Relaxed surfaces of Zr2C (P-3m1)

Miller indices refer to the conventional cell with roughly a = 3.3 Å, c = 5.4 Å. A slab's termination, or an adsorbate's site, needn't be the most stable one. Unless it was free, the lattice is the bulk crystal's, which may come from another functional.

A (0001) slab (3 C and 6 Zr atoms), relaxed in r2SCAN:
9
Lattice="3.3241 0 0 -1.662 2.8787 0 0 0 28.4519" pbc="T T F"
Zr 1.662 0.96 7.536
C 0 0 8.755
Zr 0 1.919 10.05
Zr 1.662 0.96 12.956
C 0 0 14.226
Zr 0 1.919 15.496
Zr 1.662 0.96 18.402
C 0 0 19.697
Zr 0 1.919 20.916

A (01-13) slab (7 C and 14 Zr atoms), relaxed in r2SCAN:
21
Lattice="3.3241 0 0 -1.662 10.2163 0 0 0 25.3462" pbc="T T F"
Zr 1.662 1.385 7.628
C 1.662 10.141 8.102
Zr 0 8.753 8.751
Zr 0 3.878 9.051
C 1.662 2.42 9.594
Zr 0 0.9 10.246
Zr 1.662 6.379 10.584
C 0 4.874 11.1
Zr 1.662 3.368 11.694
Zr 0 8.796 12.096
C 1.662 7.301 12.673
Zr 0 5.806 13.251
Zr 0 1.017 13.652
C 0 9.727 14.247
Zr 1.662 8.222 14.762
Zr 1.662 3.484 15.1
C 0 1.965 15.752
Zr 1.662 0.506 16.295
Zr 0 5.848 16.595
C 1.662 4.46 17.244
Zr 0 3 17.719
